Relaxed point defects in MgMoN2 (P63/mmc)

Each is one defect in a periodic cell, named by the atoms that it adds and removes. Nearby atoms may have rearranged, and its site needn't be the most stable one. Unless it was free, the lattice is the bulk crystal's, which may come from another functional.

La in place of one Mg atom (LaMg23Mo24N48, charge +1), loosely relaxed in r2SCAN:
96
Lattice="8.7278 5.039 0 0 10.078 0 0 0 10.5266" pbc="T T T"
N 2.923 3.367 1.348
N 5.826 3.365 1.341
N 1.452 5.863 1.348
N 4.349 5.89 1.348
N 2.9 8.404 1.342
N 5.802 8.406 1.348
N 8.726 8.389 1.341
N 4.376 10.928 1.348
N 7.274 10.902 1.348
N 7.157 5.946 1.434
N 0 8.268 1.435
N 1.568 10.982 1.436
Mo 1.457 4.193 2.637
Mo 4.367 4.205 2.637
Mo 2.903 6.718 2.637
Mo 4.363 9.245 2.638
Mo 7.269 9.234 2.638
Mo 5.825 11.757 2.638
Mo 0.001 1.7 2.677
Mo 2.942 1.699 2.669
Mo 7.256 4.19 2.678
Mo 0 6.682 2.67
Mo 5.786 6.738 2.67
Mo 1.473 9.227 2.678
N 2.916 3.372 3.934
N 5.807 3.354 3.931
N 1.46 5.866 3.934
N 4.349 5.88 3.934
N 2.919 8.393 3.933
N 5.81 8.411 3.934
N 8.726 8.411 3.932
N 4.377 10.92 3.934
N 7.266 10.906 3.934
N 1.465 0.847 3.952
N 7.261 5.886 3.953
N 8.726 13.425 3.953
Mg 0 0.001 5.26
Mg 1.459 2.528 5.259
Mg 4.364 2.52 5.26
Mg 0 5.039 5.26
Mg 2.909 5.04 5.259
Mg 5.809 5.039 5.259
Mg 1.459 7.551 5.26
Mg 4.364 7.559 5.26
Mg 7.268 7.567 5.26
Mg 2.918 10.079 5.26
Mg 5.818 10.079 5.259
Mg 7.268 12.59 5.26
N 0.001 1.694 6.567
N 2.92 1.686 6.588
N 1.462 4.211 6.585
N 4.35 4.199 6.585
N 7.262 4.193 6.567
N 0.001 6.707 6.588
N 2.917 6.707 6.585
N 5.809 6.724 6.587
N 1.467 9.232 6.567
N 4.379 9.239 6.585
N 7.266 9.252 6.586
N 5.812 11.746 6.586
Mo 1.47 0.85 7.843
Mo 7.255 5.89 7.843
Mo 2.944 8.38 7.849
Mo 8.727 13.419 7.843
Mo 5.783 3.341 7.851
Mo -0.001 3.4 7.851
Mo 2.905 3.36 7.882
Mo 1.457 5.882 7.882
Mo 4.365 5.875 7.882
Mo 5.822 8.399 7.882
Mo 4.361 10.915 7.882
Mo 7.271 10.923 7.883
N 7.159 4.135 9.084
N 8.727 6.851 9.084
N 1.571 9.171 9.086
N 2.901 1.675 9.179
N 1.455 4.214 9.172
N 4.352 4.192 9.172
N 0.001 6.729 9.179
N 2.924 6.712 9.172
N 5.828 6.714 9.177
N 4.378 9.229 9.172
N 7.274 9.254 9.172
N 5.805 11.751 9.172
La -0.001 0.001 10.523
Mg 4.364 2.52 10.522
Mg 1.494 2.59 10.524
Mg 0 5.039 10.522
Mg 2.909 5.039 10.523
Mg 5.737 5.04 10.524
Mg 1.496 7.488 10.524
Mg 4.363 7.559 10.523
Mg 7.231 7.629 10.524
Mg 2.99 10.077 10.523
Mg 5.818 10.079 10.523
Mg 7.233 12.527 10.524

La in place of one Mg atom (LaMg23Mo24N48, charge -1), loosely relaxed in r2SCAN:
96
Lattice="8.7278 5.039 0 0 10.078 0 0 0 10.5266" pbc="T T T"
N 2.924 3.37 1.345
N 5.828 3.368 1.339
N 1.454 5.864 1.345
N 4.347 5.889 1.346
N 2.903 8.401 1.338
N 5.801 8.408 1.347
N 8.724 8.387 1.339
N 4.377 10.926 1.345
N 7.272 10.899 1.345
N 1.577 0.91 1.428
N 7.151 5.95 1.428
N -0.001 8.259 1.429
Mo 1.46 4.2 2.638
Mo 4.366 4.203 2.639
Mo 2.9 6.713 2.638
Mo 4.364 9.249 2.638
Mo 7.268 9.232 2.639
Mo 5.821 11.752 2.638
Mo 2.947 1.705 2.667
Mo 7.26 4.2 2.676
Mo 5.782 6.74 2.669
Mo 8.722 6.729 2.675
Mo 1.472 9.226 2.674
Mo 8.726 11.716 2.668
N 2.917 3.373 3.937
N 5.809 3.356 3.934
N 1.459 5.869 3.937
N 4.347 5.88 3.936
N 2.925 8.389 3.935
N 5.809 8.413 3.936
N 8.725 8.409 3.933
N 4.374 10.92 3.936
N 7.267 10.904 3.938
N 1.464 0.849 3.953
N 7.258 5.888 3.956
N 8.723 13.426 3.953
Mg 0 0.001 5.26
Mg 1.457 2.525 5.259
Mg 4.363 2.52 5.26
Mg 0 5.04 5.26
Mg 2.909 5.039 5.26
Mg 5.813 5.041 5.262
Mg 1.458 7.555 5.258
Mg 4.364 7.559 5.26
Mg 7.269 7.563 5.261
Mg 2.915 10.077 5.258
Mg 5.819 10.079 5.259
Mg 7.27 12.592 5.261
N 0.004 1.693 6.568
N 2.918 1.684 6.587
N 1.461 4.214 6.583
N 4.353 4.198 6.584
N 0.002 6.709 6.588
N 2.918 6.704 6.584
N 5.803 6.729 6.585
N 1.47 9.229 6.565
N 4.38 9.239 6.584
N 7.268 9.249 6.584
N 5.811 11.745 6.582
N 7.263 14.269 6.567
Mo 7.256 5.892 7.846
Mo 0.006 8.391 7.845
Mo 1.465 10.916 7.845
Mo 0.002 3.405 7.851
Mo 2.907 3.367 7.882
Mo 1.458 5.885 7.881
Mo 4.364 5.87 7.882
Mo 2.948 8.376 7.85
Mo 5.826 8.405 7.882
Mo 4.361 10.915 7.881
Mo 7.267 10.917 7.882
Mo 5.779 13.412 7.852
N 0 1.822 9.09
N 7.149 4.129 9.091
N 1.578 9.168 9.091
N 1.456 4.219 9.174
N 4.351 4.193 9.174
N 0.003 6.731 9.18
N 2.925 6.709 9.173
N 5.825 6.717 9.181
N 4.38 9.23 9.173
N 7.273 9.253 9.174
N 5.804 11.748 9.175
N 2.898 11.75 9.18
La -0.001 0.001 10.521
Mg 4.364 2.52 10.522
Mg 1.493 2.588 10.523
Mg -0.001 5.039 10.523
Mg 2.909 5.039 10.522
Mg 5.739 5.041 10.523
Mg 1.495 7.49 10.524
Mg 4.363 7.559 10.523
Mg 7.232 7.627 10.523
Mg 2.988 10.077 10.524
Mg 5.818 10.078 10.523
Mg 7.235 12.529 10.524

La in place of one Mg atom (LaMg23Mo24N48, charge +1), loosely relaxed in HSE06:
96
Lattice="8.7278 5.039 0 0 10.078 0 0 0 10.5266" pbc="T T T"
N 1.56 0.9 1.442
N 2.921 3.366 1.363
N 5.824 3.364 1.357
N 1.452 5.865 1.364
N 4.351 5.889 1.364
N 7.165 5.942 1.441
N 0.001 8.277 1.442
N 2.902 8.403 1.359
N 5.804 8.404 1.363
N 8.726 8.392 1.357
N 4.374 10.927 1.364
N 7.274 10.905 1.363
Mo 1.457 4.196 2.637
Mo 4.366 4.203 2.637
Mo 2.906 6.719 2.638
Mo 4.364 9.242 2.638
Mo 7.27 9.236 2.638
Mo 5.822 11.757 2.637
Mo 0.001 1.699 2.67
Mo 2.938 1.697 2.667
Mo 7.257 4.191 2.67
Mo 0.001 6.686 2.667
Mo 5.789 6.736 2.668
Mo 1.472 9.228 2.671
N 1.464 0.847 3.936
N 2.915 3.371 3.918
N 5.807 3.354 3.914
N 1.46 5.867 3.918
N 4.35 5.88 3.918
N 7.262 5.886 3.936
N 2.918 8.394 3.916
N 5.811 8.41 3.919
N 8.726 8.41 3.915
N 4.376 10.919 3.918
N 7.266 10.907 3.918
N 8.726 13.426 3.936
Mg 0 0.001 5.26
Mg 1.458 2.526 5.26
Mg 4.364 2.52 5.26
Mg 0 5.04 5.26
Mg 2.909 5.04 5.259
Mg 5.811 5.039 5.259
Mg 1.458 7.553 5.259
Mg 4.364 7.559 5.26
Mg 7.269 7.565 5.26
Mg 2.916 10.079 5.26
Mg 5.818 10.079 5.259
Mg 7.269 12.592 5.26
N 0.001 1.693 6.584
N 2.919 1.685 6.606
N 1.462 4.21 6.601
N 4.351 4.2 6.602
N 7.262 4.193 6.584
N 0.001 6.709 6.605
N 2.915 6.707 6.601
N 5.81 6.724 6.604
N 1.466 9.232 6.584
N 4.378 9.239 6.601
N 7.266 9.25 6.602
N 5.813 11.746 6.602
Mo 7.257 5.889 7.849
Mo 1.469 0.848 7.85
Mo 5.787 3.342 7.853
Mo -0.001 3.396 7.853
Mo 2.906 3.36 7.882
Mo 1.455 5.881 7.882
Mo 4.364 5.878 7.882
Mo 2.94 8.382 7.852
Mo 5.82 8.399 7.882
Mo 4.362 10.917 7.882
Mo 7.272 10.921 7.882
Mo 8.727 13.421 7.85
N 7.166 4.139 9.077
N 8.727 6.843 9.077
N 1.564 9.175 9.079
N 2.903 1.676 9.163
N 1.454 4.213 9.157
N 4.353 4.192 9.156
N 0.001 6.727 9.162
N 2.923 6.713 9.156
N 5.826 6.714 9.161
N 4.376 9.23 9.156
N 7.274 9.252 9.156
N 5.807 11.752 9.156
La 0 0.001 10.523
Mg 4.364 2.52 10.522
Mg 1.496 2.593 10.524
Mg 0 5.039 10.522
Mg 2.909 5.039 10.523
Mg 5.733 5.04 10.524
Mg 1.497 7.485 10.524
Mg 4.364 7.559 10.522
Mg 7.23 7.632 10.524
Mg 2.994 10.078 10.523
Mg 5.818 10.079 10.523
Mg 7.231 12.524 10.524

La in place of one Mg atom (LaMg23Mo24N48, atomic moments summing to 1 μB), loosely relaxed in HSE06:
96
Lattice="8.7278 5.039 0 0 10.078 0 0 0 10.5266" pbc="T T T"
Mg 4.365 2.52 0.012
Mg 1.496 2.595 0.012
Mg 0.001 5.038 0.012
Mg 2.908 5.039 0.011
Mg 5.733 5.041 0.011
Mg 1.497 7.485 0.012
Mg 4.364 7.559 0.012
Mg 7.229 7.632 0.011
La 0.005 10.077 0.01
Mg 2.994 10.077 0.013
Mg 5.818 10.079 0.011
Mg 7.23 12.524 0.012
N 1.57 0.914 1.444
N 2.924 3.365 1.362
N 5.825 3.371 1.358
N 1.456 5.869 1.365
N 4.346 5.886 1.364
N 7.161 5.942 1.443
N 2.905 8.399 1.356
N 5.806 8.41 1.364
N 8.72 8.39 1.358
N 4.373 10.925 1.365
N 7.275 10.9 1.362
N 8.72 13.304 1.445
Mo 1.458 4.196 2.637
Mo 4.364 4.203 2.638
Mo 2.906 6.714 2.636
Mo 4.366 9.243 2.636
Mo 7.269 9.237 2.637
Mo 5.823 11.758 2.638
Mo 2.947 1.704 2.666
Mo 7.255 4.192 2.672
Mo 5.785 6.738 2.668
Mo 8.724 6.737 2.671
Mo 1.469 9.23 2.669
Mo 8.726 11.715 2.667
N 1.466 0.854 3.934
N 2.918 3.369 3.92
N 5.806 3.36 3.914
N 1.462 5.871 3.917
N 4.345 5.877 3.917
N 7.263 5.883 3.937
N 2.924 8.388 3.913
N 5.813 8.416 3.917
N 8.72 8.411 3.912
N 4.373 10.918 3.916
N 7.267 10.904 3.92
N 8.72 13.423 3.933
Mg 0.002 0 5.244
Mg 1.457 2.527 5.243
Mg 4.364 2.519 5.246
Mg 0.001 5.041 5.246
Mg 2.908 5.039 5.245
Mg 5.81 5.04 5.245
Mg 1.458 7.555 5.242
Mg 4.366 7.558 5.244
Mg 7.269 7.565 5.244
Mg 2.914 10.077 5.241
Mg 5.818 10.08 5.246
Mg 7.268 12.592 5.244
N 0 1.694 6.583
N 2.917 1.684 6.606
N 1.462 4.21 6.601
N 4.351 4.199 6.601
N 7.262 4.192 6.584
N 0.001 6.711 6.606
N 2.916 6.708 6.6
N 5.812 6.723 6.605
N 1.467 9.232 6.583
N 4.377 9.239 6.6
N 7.267 9.25 6.601
N 5.813 11.747 6.601
Mo 1.465 0.847 7.853
Mo 5.788 3.343 7.853
Mo 2.907 3.36 7.883
Mo 1.457 5.881 7.882
Mo 4.363 5.876 7.882
Mo 7.261 5.886 7.852
Mo 0 8.386 7.853
Mo 2.938 8.382 7.852
Mo 5.821 8.401 7.882
Mo 8.726 8.433 7.853
Mo 4.363 10.916 7.883
Mo 7.271 10.92 7.883
N 7.167 4.139 9.079
N 8.727 6.843 9.079
N 1.566 9.174 9.08
N 2.904 1.676 9.162
N 1.454 4.213 9.157
N 4.353 4.191 9.157
N 0.001 6.726 9.162
N 2.924 6.713 9.157
N 5.826 6.715 9.16
N 4.376 9.229 9.156
N 7.276 9.252 9.157
N 5.807 11.752 9.157

One Mg vacancy (Mg23Mo24N48), relaxed in r2SCAN:
95
Lattice="-8.7278 -5.039 0 8.7278 -5.039 0 0 0 10.5266" pbc="T T T"
Mg -1.404 -7.646 0
Mg 1.404 -7.646 0
Mg -5.919 -5.039 0
Mg -2.909 -5.039 0
Mg 0 -5.039 0
Mg 2.909 -5.039 0
Mg 5.919 -5.039 0
Mg -4.364 -2.52 0
Mg 4.364 -2.52 0
Mg -1.404 -2.432 0
Mg 1.404 -2.432 0
N -2.905 -6.723 1.349
N 0 -6.723 1.345
N 2.905 -6.723 1.349
N -4.37 -4.201 1.349
N -1.453 -4.193 1.349
N 1.453 -4.193 1.349
N 4.37 -4.201 1.349
N -2.905 -1.677 1.345
N 2.905 -1.677 1.345
N -7.248 -4.185 1.405
N 7.248 -4.185 1.405
N 0 -1.708 1.405
Mo 0 -8.409 2.627
Mo -4.365 -5.878 2.63
Mo -1.455 -5.88 2.63
Mo 1.455 -5.88 2.63
Mo 4.365 -5.878 2.63
Mo -5.816 -3.358 2.648
Mo -2.908 -3.359 2.63
Mo 0 -3.363 2.648
Mo 2.908 -3.359 2.63
Mo 5.816 -3.358 2.648
Mo -1.445 -0.834 2.627
Mo 1.445 -0.834 2.627
N -2.911 -6.713 3.92
N 0 -6.72 3.914
N 2.911 -6.713 3.92
N -7.272 -4.199 3.928
N -4.358 -4.201 3.92
N -1.459 -4.203 3.92
N 1.459 -4.203 3.92
N 4.358 -4.201 3.92
N 7.272 -4.199 3.928
N -2.909 -1.679 3.914
N 0 -1.681 3.928
N 2.909 -1.679 3.914
Mg -1.454 -7.56 5.263
Mg 1.454 -7.56 5.263
Mg -5.82 -5.039 5.263
Mg -2.909 -5.039 5.263
Mg 0 -5.039 5.263
Mg 2.909 -5.039 5.263
Mg 5.82 -5.039 5.263
Mg -4.364 -2.52 5.263
Mg -1.454 -2.518 5.263
Mg 1.454 -2.518 5.263
Mg 4.364 -2.52 5.263
Mg 0 0 5.263
N 0 -8.397 6.599
N -4.358 -5.877 6.607
N -1.459 -5.875 6.607
N 1.459 -5.875 6.607
N 4.358 -5.877 6.607
N -5.819 -3.36 6.613
N -2.911 -3.365 6.607
N 0 -3.358 6.613
N 2.911 -3.365 6.607
N 5.819 -3.36 6.613
N -1.455 -0.84 6.599
N 1.455 -0.84 6.599
Mo -2.908 -6.719 7.897
Mo 0 -6.715 7.879
Mo 2.908 -6.719 7.897
Mo -7.282 -4.205 7.899
Mo -4.365 -4.2 7.897
Mo -1.455 -4.198 7.897
Mo 1.455 -4.198 7.897
Mo 4.365 -4.2 7.897
Mo 7.282 -4.205 7.899
Mo -2.912 -1.681 7.879
Mo 0 -1.669 7.899
Mo 2.912 -1.681 7.879
N 0 -8.37 9.122
N -1.479 -0.854 9.122
N 1.479 -0.854 9.122
N -4.37 -5.877 9.178
N -1.453 -5.885 9.178
N 1.453 -5.885 9.178
N 4.37 -5.877 9.178
N -5.823 -3.362 9.182
N -2.905 -3.355 9.178
N 0 -3.355 9.182
N 2.905 -3.355 9.178
N 5.823 -3.362 9.182

One N vacancy (Mg46Mo46N91, charge -1, atomic moments summing to 1.8 μB), loosely relaxed in r2SCAN:
183
Lattice="10.1824 7.5585 0 -1.4546 7.5585 10.5266 7.2732 -2.5195 10.5266" pbc="T T T"
N 1.453 0.841 1.346
N 5.819 3.359 1.338
N 7.274 5.88 1.34
Mo 0 1.679 2.641
Mo 2.908 1.678 2.637
Mo 4.364 4.198 2.632
Mo 7.276 4.198 2.63
Mo 8.73 6.719 2.635
Mo 11.636 6.719 2.636
N 1.446 0.845 3.94
N 4.366 0.839 3.923
N 2.913 3.361 3.924
N 5.82 3.359 3.922
N 4.364 5.879 3.922
N 7.272 5.878 3.921
N 10.183 5.875 3.923
N 8.737 8.403 3.94
Mg 2.907 0.001 5.276
Mg 1.486 2.537 5.289
Mg 4.37 2.519 5.27
Mg 7.275 2.517 5.266
Mg 2.914 5.044 5.27
Mg 5.822 5.041 5.268
Mg 8.726 5.035 5.268
Mg 11.639 5.034 5.267
Mg 10.183 7.523 5.288
Mg 4.367 7.56 5.267
Mg 7.277 7.56 5.275
Mg 8.697 10.096 5.288
N 4.368 -0.842 6.604
N 2.921 1.68 6.593
N 5.826 1.678 6.601
N 8.729 1.675 6.6
N 1.463 4.209 6.592
N 4.373 4.203 6.599
N 7.276 4.193 6.599
N 10.182 4.188 6.598
N 2.914 6.724 6.601
N 5.818 6.717 6.601
N 8.725 6.709 6.592
N 11.642 6.708 6.592
N 7.263 9.24 6.591
N 8.722 11.768 6.592
Mo 4.368 0.842 7.897
Mo 7.275 0.839 7.895
Mo 2.914 3.362 7.89
Mo 5.823 3.359 7.894
Mo 8.729 3.355 7.893
Mo 11.635 3.355 7.893
Mo 1.46 5.883 7.896
Mo 4.369 5.881 7.894
Mo 7.276 5.875 7.895
Mo 10.183 5.875 7.889
Mo 13.091 5.874 7.896
Mo 2.91 8.4 7.894
Mo 5.816 8.401 7.895
Mo 8.701 8.384 7.89
Mo 11.666 8.382 7.891
Mo 7.271 10.92 7.888
Mo 10.183 10.951 7.89
N 10.183 9.238 9.146
N 7.273 -0.84 9.19
N 5.825 1.68 9.189
N 8.729 1.676 9.189
N 1.48 4.209 9.192
N 4.372 4.203 9.185
N 7.275 4.193 9.188
N 10.182 4.19 9.184
N 13.09 4.194 9.188
N 0 6.723 9.189
N 2.914 6.724 9.188
N 5.819 6.719 9.188
N 8.735 6.694 9.191
N 11.632 6.694 9.192
N 14.548 6.718 9.189
N 4.359 9.241 9.188
N 7.255 9.256 9.191
N 13.111 9.256 9.192
N 5.812 11.761 9.183
N 8.703 11.766 9.192
Mg 5.816 0 10.525
Mg 8.726 -0.002 10.526
Mg 4.364 2.521 10.522
Mg 7.274 2.517 10.524
Mg 10.182 2.518 10.523
Mg 13.091 2.52 10.521
Mg 2.912 5.038 10.521
Mg 5.822 5.04 10.521
Mg 8.731 5.038 10.521
Mg 11.635 5.039 10.52
Mg 14.544 5.041 10.523
Mg 1.454 7.556 10.524
Mg 4.367 7.56 10.521
Mg 7.28 7.562 10.506
Mg 10.183 7.563 10.494
Mg 13.086 7.562 10.508
Mg 2.909 10.077 10.524
Mg 5.821 10.08 10.52
Mg 8.732 10.076 10.494
Mg 11.634 10.077 10.494
Mg 7.272 12.596 10.521
Mg 10.182 12.591 10.508
Mg 8.727 15.114 10.525
N 7.274 0.837 11.873
N 10.182 0.838 11.868
N 2.91 3.36 11.868
N 5.82 3.357 11.868
N 8.728 3.357 11.867
N 11.637 3.359 11.866
N 1.453 5.881 11.867
N 4.364 5.879 11.866
N 7.272 5.878 11.866
N 10.183 5.878 11.867
N 13.095 5.88 11.867
N 16.003 5.879 11.872
N 2.908 8.398 11.868
N 5.818 8.397 11.865
N 8.729 8.398 11.861
N 11.637 8.399 11.861
N 14.548 8.397 11.869
N 7.274 10.917 11.867
N 10.183 10.917 11.861
N 8.729 13.439 11.869
Mo 5.818 1.677 13.163
Mo 8.728 1.677 13.163
Mo 4.363 4.198 13.158
Mo 7.275 4.2 13.158
Mo 10.182 4.202 13.158
Mo 13.092 4.202 13.158
Mo 2.908 6.718 13.158
Mo 5.819 6.719 13.157
Mo 8.728 6.717 13.155
Mo 11.637 6.717 13.155
Mo 14.548 6.719 13.162
Mo 4.365 9.236 13.157
Mo 7.273 9.237 13.154
Mo 10.182 9.237 13.151
Mo 13.091 9.239 13.156
Mo 8.727 11.756 13.156
Mo 11.637 11.758 13.155
N 5.818 3.361 14.448
N 8.729 3.36 14.449
N 4.364 5.879 14.45
N 7.273 5.879 14.45
N 10.182 5.879 14.449
N 13.09 5.879 14.448
N 5.819 8.398 14.449
N 8.727 8.397 14.446
N 11.635 8.398 14.445
N 14.542 8.4 14.45
N 7.273 10.916 14.449
N 10.182 10.917 14.445
N 13.09 10.919 14.448
N 11.637 13.436 14.448
N 7.273 0.829 14.467
Mg 7.274 2.518 15.802
Mg 5.818 5.037 15.795
Mg 8.728 5.038 15.794
Mg 4.363 7.557 15.795
Mg 7.273 7.557 15.792
Mg 10.181 7.558 15.79
Mg 13.086 7.559 15.794
Mg 8.728 10.075 15.79
Mg 11.635 10.077 15.79
Mg 14.543 10.083 15.795
Mg 13.089 12.599 15.795
N 7.274 4.205 17.131
N 5.819 6.718 17.13
N 8.726 6.719 17.128
N 11.632 6.721 17.126
N 10.179 9.235 17.125
N 13.084 9.241 17.125
N 11.635 11.752 17.126
N 14.542 11.761 17.128
Mo 4.361 5.879 18.423
Mo 7.273 5.878 18.423
Mo 8.727 8.396 18.421
Mo 11.633 8.399 18.419
Mo 13.087 10.918 18.42
Mo 15.997 10.921 18.423
N 8.727 6.719 19.716
N 10.18 9.236 19.715
N 14.541 11.762 19.715

One N vacancy (Mg24Mo24N47, charge +1), loosely relaxed in HSE06:
95
Lattice="8.7278 5.039 0 0 10.078 0 0 0 10.5266" pbc="T T T"
Mg 1.447 2.517 0
Mg 4.361 2.52 0.001
Mg 2.908 5.039 0.002
Mg 5.815 5.038 0.007
Mg 8.725 5.046 -0.001
Mg 1.452 7.559 0.001
Mg 4.361 7.559 0.001
Mg 7.277 7.556 0.001
Mg 2.911 10.077 0.008
Mg 5.816 10.08 0.001
Mg 8.726 10.081 0.007
Mg 7.272 12.598 0.002
N 1.449 0.841 1.356
N 2.907 3.36 1.353
N 5.816 3.36 1.353
N 1.451 5.879 1.353
N 4.362 5.882 1.354
N 7.271 5.88 1.357
N 2.906 8.399 1.353
N 5.814 8.4 1.353
N 8.724 8.399 1.356
N 4.361 10.92 1.353
N 7.27 10.917 1.353
N 8.725 13.438 1.353
Mo 2.908 1.68 2.629
Mo 1.455 4.199 2.629
Mo 4.365 4.202 2.628
Mo 2.906 6.719 2.629
Mo 5.818 6.722 2.629
Mo 8.726 6.72 2.63
Mo 1.453 9.236 2.629
Mo 4.358 9.242 2.628
Mo 7.268 9.237 2.63
Mo 5.818 11.758 2.629
Mo 8.726 11.757 2.629
Mo 7.272 14.274 2.63
N 1.443 0.845 3.917
N 2.918 3.365 3.901
N 5.818 3.36 3.905
N 1.453 5.877 3.905
N 4.363 5.883 3.905
N 7.28 5.884 3.918
N 2.904 8.399 3.906
N 5.803 8.406 3.901
N 8.726 8.389 3.918
N 4.36 10.922 3.905
N 7.269 10.916 3.906
N 8.726 13.427 3.901
Mg 1.505 2.551 5.218
Mg 7.217 7.59 5.216
Mg 8.726 15.057 5.218
Mg 4.37 2.522 5.257
Mg 2.914 5.046 5.255
Mg 5.814 5.039 5.252
Mg 1.455 7.551 5.257
Mg 4.352 7.562 5.257
Mg 2.909 10.078 5.253
Mg 5.809 10.085 5.257
Mg 8.725 10.081 5.253
Mg 7.269 12.589 5.256
N 2.884 1.676 6.618
N 1.438 4.181 6.617
N 4.355 4.197 6.615
N 7.28 4.221 6.617
N 2.906 6.718 6.615
N 5.84 6.72 6.617
N 4.366 9.236 6.616
N 7.282 9.218 6.618
N 1.445 9.261 6.619
N 5.817 11.759 6.616
N 8.725 11.765 6.615
Mo 2.895 3.354 7.891
Mo 5.813 3.36 7.889
Mo 1.451 5.881 7.889
Mo 4.359 5.877 7.888
Mo 7.252 5.874 7.898
Mo 2.909 8.396 7.89
Mo 5.823 8.393 7.889
Mo 8.722 8.419 7.898
Mo 1.471 10.908 7.901
Mo 4.363 10.919 7.889
Mo 7.272 10.923 7.889
Mo 8.725 13.45 7.89
N 8.726 6.719 9.145
N 1.446 4.196 9.171
N 4.36 4.198 9.16
N 7.271 4.208 9.17
N -0.001 6.723 9.16
N 2.907 6.715 9.163
N 5.823 6.711 9.169
N 1.457 9.246 9.172
N 4.367 9.236 9.161
N 7.282 9.236 9.169
N 2.903 11.752 9.172
N 5.819 11.761 9.163

One N vacancy (Mg24Mo24N47, atomic moments summing to 0.9 μB), loosely relaxed in HSE06:
95
Lattice="8.7278 5.039 0 0 10.078 0 0 0 10.5266" pbc="T T T"
N 1.449 0.842 1.355
N 2.906 3.36 1.352
N 5.815 3.361 1.352
N 1.45 5.879 1.352
N 4.362 5.881 1.354
N 7.271 5.881 1.355
N 2.904 8.401 1.353
N 5.813 8.401 1.356
N 8.723 8.398 1.355
N 4.358 10.92 1.352
N 7.27 10.916 1.353
N 8.725 13.438 1.353
Mo 2.906 1.682 2.63
Mo 1.455 4.199 2.629
Mo 4.364 4.201 2.628
Mo 7.272 4.198 2.63
Mo 2.906 6.719 2.628
Mo 5.818 6.722 2.631
Mo 8.725 6.72 2.631
Mo 1.451 9.238 2.631
Mo 4.358 9.242 2.629
Mo 7.268 9.237 2.631
Mo 5.816 11.758 2.628
Mo 8.726 11.756 2.628
N 1.44 0.847 3.918
N 2.915 3.365 3.901
N 5.816 3.359 3.904
N 1.453 5.878 3.903
N 4.363 5.881 3.904
N 7.279 5.884 3.918
N 2.904 8.399 3.905
N 5.807 8.404 3.905
N 8.725 8.39 3.917
N 4.359 10.922 3.905
N 7.27 10.916 3.905
N 8.725 13.429 3.902
Mg 1.495 2.555 5.246
Mg 7.228 7.582 5.249
Mg 8.715 15.064 5.247
Mg 4.367 2.523 5.265
Mg 0.001 5.039 5.264
Mg 2.916 5.047 5.262
Mg 5.819 5.037 5.266
Mg 1.454 7.553 5.264
Mg 4.357 7.559 5.266
Mg 2.906 10.08 5.259
Mg 5.814 10.082 5.265
Mg 7.268 12.587 5.263
N 2.893 1.683 6.608
N 1.465 4.205 6.606
N 4.361 4.199 6.615
N 2.908 6.724 6.613
N 5.831 6.713 6.615
N 4.364 9.238 6.61
N 7.289 9.226 6.613
N 1.445 9.257 6.608
N 5.814 11.754 6.613
N 8.727 11.759 6.613
N 7.272 14.267 6.608
Mo 0.028 3.39 7.9
Mo 2.905 3.361 7.889
Mo 7.248 5.84 7.912
Mo 1.457 5.885 7.89
Mo 4.363 5.882 7.892
Mo -0.001 8.403 7.888
Mo 2.909 8.402 7.887
Mo 5.823 8.396 7.888
Mo 1.461 10.92 7.883
Mo 4.361 10.917 7.887
Mo 7.272 10.916 7.891
Mo 5.814 13.431 7.892
N 8.727 6.72 9.142
N 2.902 1.677 9.169
N 1.464 4.207 9.177
N 4.362 4.199 9.167
N -0.001 6.72 9.164
N 2.908 6.722 9.167
N 5.803 6.735 9.177
N 1.453 9.242 9.169
N 4.361 9.24 9.161
N 7.259 9.241 9.173
N 5.816 11.754 9.167
N 7.274 14.255 9.18
Mg 1.446 2.518 10.514
Mg 4.36 2.521 10.519
Mg 2.91 5.042 10.522
Mg 5.818 5.043 10.517
Mg 8.725 5.045 10.511
Mg 1.451 7.559 10.519
Mg 4.36 7.563 10.521
Mg 7.273 7.559 10.507
Mg 2.904 10.079 10.52
Mg 5.813 10.077 10.52
Mg 8.722 10.076 10.518
Mg 7.271 12.593 10.523
